Relaxed structures from a DFT study of these cases:
- an O vacancy with added 2 H near the interface of monoclinic HfO2(001) on amorphous SiO2
- an O vacancy near the interface of monoclinic HfO2(001) on amorphous SiO2

They can include metastable forms and reference structures, such as a clean host or a free molecule. Learned potentials proposed many of the starting structures, and made any amorphous part.

A periodic cell (H2Hf50O177Si39, charge +3, net moment 1 μB), relaxed in r2SCAN:
268
Lattice="11.4649 0 0 0.1224 11.5557 0 0 0 26.6217" pbc="T T T"
O 0.532 4.073 0.028
O 10.482 1.832 0.077
O 2.888 8.636 0.065
O 7.944 8.851 0.111
O 3.439 11.311 0.081
O 1.189 6.726 0.203
O 6.11 4.155 0.282
O 2.775 2.285 0.496
O 0.594 9.302 0.484
O 7.445 0.258 0.602
O 9.657 5.282 0.551
Hf 5.675 11.396 0.636
O 5.49 7.007 0.719
Hf 3.578 6.781 0.887
Hf 10.001 9.015 0.946
Hf 0.773 2.233 1.183
Hf 7.732 4.502 1.196
Hf 4.695 3.186 1.35
Hf 9.118 0.789 1.364
Hf 2.398 10.09 1.516
Hf 0.137 5.581 1.554
Hf 6.83 8 1.656
O 1.181 0.307 1.764
O 8.285 2.696 1.788
O 3.599 4.915 1.75
O 5.848 9.733 1.887
O 10.64 7.359 2.004
O 5.464 1.459 2.362
O 10.122 10.698 2.392
O 0.91 3.77 2.525
O 7.749 6.167 2.453
O 3.281 8.351 2.554
O 10.807 1.752 2.721
O 8.614 8.672 2.723
O 6.285 4.04 2.803
O 1.646 6.268 2.849
O 3.837 10.963 2.777
O 3.521 2.848 3.213
O 10.33 5.117 3.235
O 8.125 0.557 3.268
O 1.231 9.728 3.256
O 5.872 7.573 3.478
Hf 7.125 2.294 3.634
Hf 0.328 11.551 3.612
Hf 2.622 4.621 3.664
Hf 9.499 6.965 3.679
Hf 4.826 9.345 3.717
Hf 3.967 1.053 3.993
Hf 10.861 3.354 4.109
Hf 6.316 5.692 4.137
Hf 1.767 7.935 4.097
Hf 8.66 10.309 4.064
O 1.927 0.784 4.409
O 8.852 3.033 4.49
O 4.319 5.384 4.493
O 6.651 10.013 4.469
O 11.222 7.558 4.576
O 5.854 1.307 5.032
O 10.538 10.54 5.044
O 1.3 3.635 5.097
O 8.213 5.923 5.115
O 3.639 8.242 5.159
O 11.135 1.464 5.329
O 4.365 10.72 5.348
O 6.586 3.777 5.365
O 2.059 6.078 5.438
O 8.94 8.383 5.386
O 3.58 2.066 5.89
O 1.358 8.993 5.914
O 8.274 11.313 5.923
O 10.498 4.386 5.953
O 5.96 6.613 6.054
Hf 1.584 1.741 6.244
Hf 8.487 4.049 6.278
Hf 10.851 8.643 6.303
Hf 6.277 10.964 6.266
Hf 3.933 6.363 6.353
Hf 9.902 0.42 6.669
Hf 5.304 2.745 6.667
Hf 0.776 5.057 6.745
Hf 3.104 9.663 6.712
Hf 7.704 7.349 6.76
O 8.964 2.234 7.136
O 6.74 9.135 7.145
O 2.138 11.46 7.052
O 4.385 4.549 7.174
O 11.316 6.863 7.242
O 6.199 1.061 7.666
O 1.65 3.374 7.726
O 10.866 10.294 7.651
O 8.578 5.642 7.778
O 4.002 7.97 7.778
O 0.088 1.309 7.949
O 6.999 3.613 7.949
O 4.782 10.523 7.938
O 2.444 5.926 8.069
O 9.351 8.195 8.061
O 8.796 0.073 8.531
O 4.26 2.434 8.532
O 1.991 9.307 8.505
O 11.114 4.709 8.628
O 6.642 7.011 8.706
Hf 7.893 1.857 8.854
Hf 5.665 8.799 8.921
Hf 1.078 11.129 8.85
Hf 3.31 4.199 8.953
Hf 10.268 6.522 8.997
Hf 4.674 0.603 9.258
Hf 7.061 5.146 9.298
Hf 9.386 9.852 9.33
Hf 0.154 2.894 9.352
Hf 2.491 7.581 9.403
O 2.695 0.243 9.687
O 7.41 9.456 9.816
O 9.609 2.465 9.869
O 5.11 4.923 9.93
O 0.524 7.141 9.923
O 11.252 10.124 10.213
O 6.576 0.791 10.278
O 1.988 3.179 10.326
O 4.416 7.707 10.421
O 0.44 1.001 10.546
O 7.311 3.288 10.507
O 8.766 5.511 10.535
O 5.129 10.219 10.513
O 2.786 5.585 10.674
O 9.714 7.921 10.784
O 4.309 1.645 11.06
O 2.126 8.872 11.111
O 8.958 10.925 11.165
O 11.196 3.922 11.26
Hf 2.306 1.198 11.529
Hf 7.029 10.557 11.522
Hf 9.188 3.571 11.581
Hf 4.535 5.926 11.646
Hf 0.2 8.319 11.705
Hf 6.098 2.229 11.789
Hf 10.751 11.541 11.837
Hf 3.859 9.473 11.921
Hf 1.516 4.55 12.055
Hf 8.693 6.911 12.197
O 3.095 11.166 12.389
O 4.979 3.874 12.526
O 7.471 8.629 12.46
O 1.423 6.925 12.635
O 10.988 9.838 12.722
O 9.623 1.698 12.772
O 7.206 0.708 12.853
O 2.525 2.874 12.857
O 7.603 3.113 13.047
O 3.993 7.696 13.025
O 0.709 0.63 13.123
O 9.313 5.013 13.068
O 5.549 10.458 13.101
O 3.218 5.399 13.289
O 10.447 7.093 13.264
H 7.035 8.62 13.324
O 4.785 1.573 13.6
Si 3.981 3.066 13.575
Si 2.682 6.9 13.65
Si 8.236 1.735 13.652
O 0.44 4.764 13.69
Si 10.571 5.565 13.997
Si 5.07 0.025 14.249
O 1.61 9.798 14.27
O 8.009 6.849 14.496
Si 0.872 11.284 14.466
H 7.521 6.032 14.669
O 3.85 3.492 15.077
O 2.315 7.408 15.134
O 3.978 10.973 15.076
O 10.825 11.039 15.061
O 8.216 1.704 15.265
O 6.187 0.25 15.375
O 9.022 9.052 15.415
O 10.287 5.346 15.566
Si 1.631 8.816 15.588
O 1.592 0.434 15.668
Si 8.3 7.706 15.935
O 11.546 8.661 16.002
Si 10.366 9.786 15.994
Si 6.901 1.407 16.246
Si 2.958 11.151 16.314
O 6.01 2.768 16.375
Si 4.613 3.609 16.494
O 6.826 7.87 16.491
O 4.807 5.2 16.71
O 2.462 9.642 16.712
Si 10.316 5.815 17.134
O 9.145 6.949 17.076
O 3.492 0.393 17.532
O 0.283 6.451 17.49
O 10.072 10.294 17.468
O 3.581 3.031 17.57
O 7.203 0.823 17.711
O 4.611 7.731 17.669
Si 4.279 6.153 17.931
Si 6.099 8.364 17.859
O 6.36 9.943 17.852
O 2.714 5.967 18.179
O 10.026 4.694 18.281
Si 3.116 1.729 18.398
O 1.534 1.715 18.673
Si 7.037 11.125 18.742
Si 1.27 6.331 18.776
Si 10.049 10.597 19.058
O 5.133 5.642 19.197
O 6.693 7.753 19.239
O 10.784 0.368 19.339
O 8.467 10.748 19.413
O 1.322 7.72 19.569
O 3.987 1.747 19.733
Si 10.752 4.37 19.746
O 0.699 5.164 19.731
Si 0.41 1.455 19.822
O 10.755 9.385 19.865
O 5.92 11.381 19.864
O 11.037 2.814 19.99
Si 6.221 6.444 20.079
O 7.487 5.506 20.358
O 1.831 10.111 20.434
Si 0.73 8.913 20.463
Si 4.82 0.783 20.72
O 9.864 4.854 21.006
O 1.184 0.978 21.179
O 5.867 1.683 21.54
O 5.481 6.807 21.478
Si 8.384 5.005 21.61
Si 2.197 11.217 21.58
O 3.8 11.536 21.572
O 5.257 4.177 21.951
O 0.534 8.463 22.012
O 7.781 3.577 22.15
Si 6.278 2.989 22.374
Si 5.044 5.671 22.548
O 8.329 6.15 22.778
O 1.699 10.585 23.01
O 3.542 5.79 23.064
Si 0.735 9.301 23.383
O 6.072 2.493 23.913
O 5.988 5.79 23.861
Si 7.376 6.558 24.04
O 10.768 9.77 23.951
O 10.129 0.675 24.302
O 1.678 4.709 24.334
O 7.108 8.126 24.282
O 11.24 2.966 24.386
Si 3.202 5.158 24.521
O 8.271 10.393 24.485
O 3.534 1.402 24.567
O 1.332 8.365 24.565
O 10.663 5.47 24.752
Si 9.803 10.744 24.779
Si 4.801 2.419 24.881
O 4.098 3.862 24.93
Si 0.313 4.347 25.036
Si 11.085 1.595 25.173
Si 7.272 9.394 25.282
O 8.098 5.987 25.395
O 1.119 1.06 25.665
O 3.459 6.213 25.668
O 5.934 10.175 25.707
Si 9.666 6.186 25.79
Si 2.755 1.079 25.952
O 10.126 7.696 26.011
Si 1.387 8.202 26.162
O 5.204 1.812 26.359
O 9.968 10.761 26.407

A periodic cell (H2Hf50O177Si39, charge +3, net moment 1 μB), relaxed in r2SCAN:
268
Lattice="11.4649 0 0 0.1224 11.5557 0 0 0 26.6217" pbc="T T T"
O 0.529 4.077 0.027
O 10.477 1.837 0.075
O 2.884 8.639 0.07
O 7.938 8.855 0.112
O 3.434 11.314 0.083
O 1.181 6.732 0.195
O 6.106 4.157 0.284
O 2.773 2.286 0.501
O 0.59 9.307 0.483
O 7.44 0.258 0.609
O 9.655 5.286 0.55
Hf 5.67 11.397 0.636
O 5.479 7.004 0.736
Hf 3.565 6.781 0.893
Hf 9.997 9.02 0.943
Hf 0.77 2.236 1.179
Hf 7.729 4.505 1.194
Hf 9.115 0.794 1.363
Hf 4.693 3.188 1.352
Hf 0.135 5.585 1.549
Hf 2.396 10.094 1.518
O 3.591 4.91 1.748
Hf 6.826 8.003 1.656
O 1.176 0.309 1.764
O 8.28 2.699 1.787
O 5.84 9.734 1.887
O 10.638 7.363 2.001
O 5.463 1.461 2.368
O 10.12 10.703 2.393
O 0.909 3.773 2.522
O 7.747 6.17 2.451
O 3.28 8.356 2.56
O 10.804 1.756 2.717
O 8.612 8.678 2.721
O 6.284 4.043 2.804
O 1.649 6.275 2.838
O 3.834 10.969 2.782
O 3.524 2.851 3.224
O 10.329 5.12 3.232
O 8.127 0.563 3.272
O 1.228 9.731 3.257
O 5.882 7.583 3.49
Hf 7.117 2.293 3.632
Hf 0.321 11.551 3.609
Hf 2.619 4.624 3.662
Hf 9.497 6.968 3.673
Hf 4.824 9.349 3.721
Hf 3.967 1.054 4
Hf 10.86 3.355 4.101
Hf 6.315 5.695 4.136
Hf 1.766 7.938 4.098
Hf 8.656 10.312 4.065
O 1.924 0.786 4.407
O 8.847 3.034 4.486
O 4.316 5.396 4.484
O 6.646 10.03 4.464
O 11.22 7.56 4.574
O 5.852 1.309 5.04
O 10.535 10.54 5.044
O 1.294 3.636 5.092
O 8.213 5.925 5.114
O 3.641 8.243 5.164
O 11.129 1.464 5.324
O 6.58 3.776 5.369
O 2.055 6.079 5.427
O 8.935 8.387 5.376
O 4.362 10.722 5.355
O 3.578 2.058 5.91
O 10.49 4.39 5.945
O 1.361 8.992 5.918
O 8.272 11.302 5.937
O 5.963 6.594 6.063
Hf 1.575 1.729 6.234
Hf 8.483 4.034 6.269
Hf 3.933 6.366 6.348
Hf 10.849 8.654 6.299
Hf 6.273 10.965 6.272
Hf 9.898 0.425 6.677
Hf 5.301 2.752 6.678
Hf 0.755 5.075 6.727
Hf 7.71 7.358 6.745
Hf 3.106 9.661 6.721
O 2.131 11.455 7.047
O 8.958 2.233 7.137
O 6.715 9.114 7.118
O 4.35 4.541 7.163
O 11.324 6.875 7.236
O 6.193 1.065 7.674
O 1.634 3.377 7.708
O 10.873 10.297 7.652
O 8.612 5.646 7.769
O 4.01 7.962 7.786
O 0.086 1.316 7.95
O 7.015 3.624 7.958
O 9.354 8.197 8.046
O 4.787 10.522 7.953
O 2.425 5.937 8.057
O 8.827 0.096 8.543
O 2.008 9.31 8.517
O 4.284 2.461 8.571
O 11.127 4.715 8.632
O 6.647 6.993 8.715
Hf 7.876 1.85 8.876
Hf 3.181 4.167 8.886
Hf 5.679 8.803 8.93
Hf 1.085 11.133 8.856
Hf 10.306 6.547 9.015
Hf 4.7 0.598 9.285
Hf 7.212 5.183 9.271
Hf 9.398 9.856 9.33
Hf 0.096 2.888 9.368
Hf 2.522 7.586 9.416
O 2.703 0.262 9.68
O 7.415 9.507 9.734
O 9.567 2.499 9.885
O 5.149 4.84 9.902
O 0.574 7.109 9.923
H 5.354 3.948 10.225
O 11.282 10.116 10.214
O 6.596 0.795 10.288
O 1.949 3.168 10.311
O 4.453 7.652 10.431
O 0.427 0.998 10.544
O 7.247 3.318 10.545
O 8.83 5.515 10.521
O 5.147 10.185 10.536
O 2.859 5.529 10.671
O 9.765 7.923 10.74
O 4.318 1.647 11.071
O 2.16 8.846 11.12
O 8.978 10.891 11.171
O 11.185 3.898 11.286
Hf 2.299 1.205 11.525
Hf 9.165 3.586 11.635
Hf 7.091 10.361 11.623
Hf 4.534 5.975 11.738
Hf 0.21 8.304 11.698
Hf 6.137 2.095 11.847
Hf 10.759 11.521 11.846
Hf 3.882 9.485 11.954
Hf 1.507 4.551 12.057
Hf 8.655 7.003 12.214
O 7.483 8.554 12.308
O 3.073 11.163 12.369
O 5.005 3.868 12.48
O 1.441 6.879 12.606
O 11.019 9.82 12.724
O 9.649 1.677 12.787
O 2.544 2.884 12.844
O 7.26 0.611 12.907
O 3.977 7.674 13.039
O 0.722 0.64 13.127
O 7.611 3.037 13.076
O 9.295 5.001 13.103
O 5.508 10.472 13.118
O 10.465 7.098 13.239
O 3.232 5.389 13.326
Si 4.01 3.078 13.549
O 4.81 1.572 13.598
Si 8.274 1.669 13.686
O 0.436 4.769 13.688
Si 2.66 6.884 13.669
Si 10.564 5.58 13.992
Si 5.07 0.023 14.278
O 1.614 9.813 14.282
O 8.053 6.839 14.507
Si 0.87 11.298 14.474
H 7.668 5.971 14.688
O 10.81 11.058 15.036
O 3.899 3.494 15.056
O 2.272 7.41 15.135
O 3.954 11.006 15.09
O 8.242 1.666 15.299
O 6.174 0.257 15.41
O 9.001 9.092 15.418
O 10.313 5.381 15.572
Si 1.61 8.829 15.596
O 1.567 0.435 15.699
Si 8.287 7.732 15.918
O 11.524 8.691 16.002
Si 10.345 9.818 15.988
Si 6.914 1.404 16.271
Si 2.939 11.153 16.336
O 6.04 2.777 16.39
Si 4.634 3.607 16.489
O 6.817 7.874 16.491
O 4.808 5.197 16.717
O 2.455 9.636 16.721
Si 10.318 5.861 17.136
O 9.148 6.992 17.068
O 3.587 3.012 17.543
O 0.283 6.497 17.506
O 10.075 10.349 17.46
O 3.475 0.377 17.563
O 7.204 0.825 17.74
O 4.607 7.73 17.676
Si 4.277 6.152 17.936
Si 6.098 8.364 17.859
O 6.357 9.944 17.867
O 2.711 5.965 18.177
O 10.027 4.736 18.282
Si 3.118 1.733 18.403
O 1.538 1.737 18.686
Si 1.277 6.353 18.783
Si 7.038 11.12 18.761
Si 10.054 10.614 19.056
O 5.125 5.642 19.206
O 6.69 7.752 19.242
O 10.781 0.387 19.361
O 8.473 10.74 19.424
O 1.358 7.739 19.581
O 4.001 1.762 19.731
Si 10.749 4.398 19.744
O 0.697 5.191 19.74
Si 0.407 1.479 19.829
O 10.773 9.393 19.839
O 5.922 11.378 19.886
O 11.033 2.839 19.981
Si 6.217 6.446 20.082
O 7.48 5.507 20.364
O 1.833 10.142 20.438
Si 0.743 8.933 20.458
Si 4.824 0.794 20.726
O 9.863 4.871 21.01
O 1.18 1.007 21.19
O 5.875 1.692 21.545
O 5.479 6.812 21.483
O 3.674 0.007 21.583
Si 8.383 5.014 21.614
Si 2.193 11.245 21.587
O 5.256 4.182 21.958
O 0.535 8.487 22.007
O 7.784 3.587 22.162
Si 6.281 2.997 22.38
Si 5.042 5.677 22.551
O 8.326 6.159 22.783
O 1.693 10.608 23.016
O 3.54 5.795 23.068
Si 0.734 9.318 23.381
O 6.072 2.498 23.92
O 5.983 5.796 23.867
Si 7.372 6.564 24.043
O 10.764 9.776 23.953
O 10.125 0.68 24.301
O 1.676 4.714 24.335
O 7.102 8.131 24.284
O 11.237 2.972 24.384
Si 3.2 5.162 24.524
O 8.266 10.4 24.487
O 3.533 1.406 24.57
O 1.334 8.381 24.563
O 10.659 5.475 24.751
Si 9.798 10.75 24.779
Si 4.799 2.423 24.884
O 4.093 3.865 24.936
Si 0.31 4.352 25.033
Si 11.081 1.601 25.171
Si 7.267 9.4 25.282
O 8.092 5.993 25.4
O 1.115 1.069 25.667
O 3.457 6.215 25.673
O 5.928 10.18 25.707
Si 9.661 6.19 25.789
Si 2.752 1.082 25.953
O 10.12 7.701 26.009
Si 1.384 8.209 26.159
O 5.2 1.814 26.363
O 9.963 10.767 26.408

A periodic cell (H2Hf50O177Si39, charge +3, net moment 1 μB), relaxed in r2SCAN:
268
Lattice="11.4649 0 0 0.1224 11.5557 0 0 0 26.6217" pbc="T T T"
O 0.531 4.073 0.02
O 10.472 1.841 0.068
O 2.889 8.633 0.076
O 7.934 8.85 0.115
O 3.43 11.307 0.081
O 1.188 6.728 0.189
O 6.097 4.149 0.284
O 2.772 2.279 0.502
O 9.654 5.282 0.547
O 0.593 9.302 0.481
O 7.437 0.252 0.611
Hf 5.668 11.393 0.627
O 5.482 6.987 0.76
Hf 3.565 6.77 0.888
Hf 9.998 9.016 0.933
Hf 0.767 2.231 1.172
Hf 7.723 4.507 1.186
Hf 4.684 3.181 1.344
Hf 9.115 0.794 1.354
Hf 0.137 5.577 1.537
Hf 2.396 10.09 1.518
O 3.582 4.902 1.748
Hf 6.828 8.001 1.662
O 1.172 0.304 1.761
O 8.273 2.699 1.78
O 5.831 9.725 1.884
O 10.642 7.359 1.992
O 5.46 1.462 2.365
O 7.749 6.167 2.45
O 10.119 10.703 2.389
O 0.912 3.768 2.518
O 3.283 8.349 2.565
O 10.8 1.755 2.71
O 8.617 8.676 2.717
O 6.284 4.051 2.807
O 1.647 6.27 2.833
O 3.833 10.967 2.78
O 3.531 2.854 3.235
O 10.331 5.114 3.222
O 8.129 0.566 3.269
O 1.23 9.727 3.261
O 5.902 7.583 3.521
Hf 7.112 2.292 3.623
Hf 0.319 11.549 3.604
Hf 2.615 4.621 3.663
Hf 9.501 6.959 3.654
Hf 4.821 9.343 3.719
Hf 3.963 1.05 3.998
Hf 10.857 3.35 4.095
Hf 6.316 5.685 4.146
Hf 1.764 7.927 4.091
Hf 8.659 10.317 4.053
O 1.92 0.79 4.399
O 8.84 3.038 4.477
O 4.316 5.409 4.487
O 6.647 10.034 4.453
O 11.216 7.553 4.569
O 5.851 1.307 5.036
O 10.535 10.534 5.04
O 1.285 3.631 5.089
O 8.213 5.932 5.105
O 3.637 8.236 5.168
O 11.122 1.458 5.316
O 4.357 10.714 5.347
O 6.576 3.777 5.373
O 2.045 6.073 5.423
O 8.934 8.391 5.367
O 3.574 2.04 5.921
O 10.479 4.388 5.941
O 1.354 8.971 5.919
O 8.27 11.287 5.932
O 5.975 6.563 6.146
Hf 1.565 1.727 6.232
Hf 8.481 4.019 6.269
Hf 10.855 8.635 6.302
Hf 6.274 10.962 6.258
Hf 3.921 6.362 6.351
Hf 9.903 0.404 6.672
Hf 5.296 2.745 6.676
Hf 0.738 5.076 6.731
Hf 7.739 7.38 6.702
Hf 3.085 9.662 6.708
O 2.101 11.437 7.025
O 8.957 2.21 7.123
O 6.667 9.095 7.118
O 4.34 4.538 7.155
O 11.292 6.866 7.245
O 6.18 1.051 7.669
O 1.629 3.377 7.701
O 10.869 10.266 7.654
O 8.541 5.65 7.761
O 4.025 7.953 7.795
O 0.08 1.302 7.942
O 4.745 10.553 7.938
O 7.025 3.576 7.957
O 2.415 5.946 8.048
O 9.309 8.171 8.058
O 8.828 0.062 8.533
O 2.024 9.306 8.522
O 4.298 2.494 8.576
O 11.112 4.7 8.626
Hf 7.89 1.802 8.876
Hf 3.166 4.178 8.883
Hf 5.557 8.913 8.925
Hf 1.074 11.125 8.863
O 6.793 7.093 8.952
Hf 10.279 6.521 9.062
Hf 4.679 0.637 9.291
Hf 7.251 5.054 9.312
Hf 0.09 2.875 9.371
Hf 2.496 7.58 9.445
Hf 9.401 9.826 9.351
H 7.439 7.626 9.469
O 2.685 0.293 9.654
O 7.375 9.501 9.695
O 9.564 2.473 9.879
O 5.177 4.878 9.889
O 0.559 7.079 9.928
H 5.303 3.98 10.24
O 11.273 10.109 10.211
O 6.587 0.791 10.284
O 1.952 3.168 10.294
O 4.444 7.695 10.43
O 0.414 0.986 10.539
O 7.246 3.3 10.535
O 8.876 5.41 10.463
O 5.1 10.233 10.514
O 2.893 5.528 10.658
O 9.724 7.893 10.753
O 4.309 1.653 11.067
O 2.13 8.827 11.133
O 8.961 10.871 11.161
O 11.204 3.86 11.286
Hf 2.278 1.216 11.526
Hf 7.058 10.377 11.607
Hf 9.188 3.582 11.652
Hf 0.151 8.25 11.72
Hf 4.55 5.986 11.759
Hf 6.133 2.09 11.857
Hf 10.747 11.502 11.855
Hf 3.856 9.478 11.955
Hf 1.51 4.557 12.059
O 7.354 8.546 12.207
O 3.053 11.162 12.335
O 5.006 3.869 12.463
Hf 8.561 7.021 12.479
O 1.465 6.822 12.558
O 10.983 9.794 12.718
O 9.646 1.65 12.792
O 2.549 2.887 12.834
O 7.253 0.601 12.903
O 3.963 7.672 13.039
O 0.722 0.639 13.111
O 7.614 3.02 13.058
O 9.342 4.962 13.114
O 5.483 10.485 13.094
O 10.54 7.059 13.224
O 3.257 5.381 13.333
Si 4.01 3.088 13.547
O 4.809 1.577 13.586
Si 8.271 1.655 13.688
O 0.462 4.735 13.692
Si 2.65 6.867 13.663
Si 10.593 5.557 14.015
Si 5.058 0.023 14.273
O 1.596 9.822 14.263
O 8.163 7.019 14.397
Si 0.863 11.312 14.471
O 10.797 11.093 15.008
O 3.897 3.482 15.055
O 2.214 7.405 15.106
O 3.935 11.001 15.067
O 8.228 1.654 15.297
O 6.161 0.245 15.403
O 10.39 5.379 15.593
Si 1.567 8.831 15.577
O 8.935 9.233 15.56
O 1.566 0.437 15.695
Si 8.279 7.755 15.831
O 11.481 8.724 15.974
Si 10.333 9.89 16.022
Si 6.904 1.386 16.275
Si 2.931 11.136 16.325
O 6.018 2.746 16.407
O 6.803 7.846 16.434
Si 4.621 3.588 16.498
O 4.787 5.172 16.73
O 2.436 9.621 16.697
O 9.146 7.025 17.005
Si 10.314 5.914 17.135
O 3.557 2.982 17.533
O 0.266 6.577 17.537
O 10.239 10.496 17.488
O 3.478 0.346 17.553
O 7.206 0.794 17.734
O 4.61 7.713 17.665
Si 6.116 8.325 17.811
Si 4.265 6.143 17.934
O 6.361 9.912 17.855
O 2.695 5.971 18.163
O 10.039 4.786 18.293
Si 3.117 1.697 18.4
O 1.542 1.674 18.711
Si 7.049 11.079 18.746
Si 1.281 6.406 18.788
Si 10.088 10.646 19.087
O 5.099 5.631 19.216
O 6.706 7.713 19.201
O 8.49 10.7 19.393
O 10.751 0.423 19.523
O 1.425 7.789 19.587
O 4.027 1.732 19.712
Si 10.765 4.444 19.746
O 0.694 5.268 19.768
O 10.802 9.401 19.84
Si 0.425 1.505 19.885
O 5.947 11.346 19.888
O 11.095 2.894 19.982
Si 6.217 6.431 20.062
O 7.471 5.481 20.362
Si 0.777 8.967 20.459
O 1.843 10.198 20.454
Si 4.854 0.778 20.715
O 9.866 4.878 21.02
O 1.224 1.062 21.247
O 5.907 1.688 21.521
O 5.495 6.807 21.475
O 3.707 0.018 21.603
Si 8.383 5.012 21.611
Si 2.221 11.283 21.614
O 5.257 4.171 21.955
O 0.569 8.511 22.008
O 7.791 3.588 22.178
Si 6.289 2.989 22.369
Si 5.048 5.671 22.535
O 8.324 6.161 22.78
O 1.719 10.629 23.04
O 3.547 5.79 23.06
Si 0.759 9.335 23.382
O 6.063 2.481 23.907
O 5.98 5.786 23.862
Si 7.367 6.555 24.037
O 10.786 9.784 23.96
O 10.116 0.683 24.3
O 1.68 4.726 24.335
O 7.096 8.121 24.289
O 11.246 2.97 24.375
Si 3.21 5.161 24.515
O 8.274 10.385 24.485
O 3.523 1.399 24.566
O 1.349 8.385 24.563
O 10.657 5.47 24.749
Si 9.804 10.748 24.774
Si 4.794 2.413 24.873
O 4.089 3.856 24.936
Si 0.314 4.353 25.025
Si 11.078 1.603 25.164
Si 7.269 9.392 25.279
O 8.087 5.984 25.399
O 1.109 1.069 25.673
O 3.472 6.21 25.669
O 5.932 10.177 25.703
Si 9.656 6.185 25.783
Si 2.748 1.076 25.95
O 10.115 7.697 26.005
Si 1.392 8.208 26.155
O 5.195 1.805 26.356
O 9.963 10.768 26.406
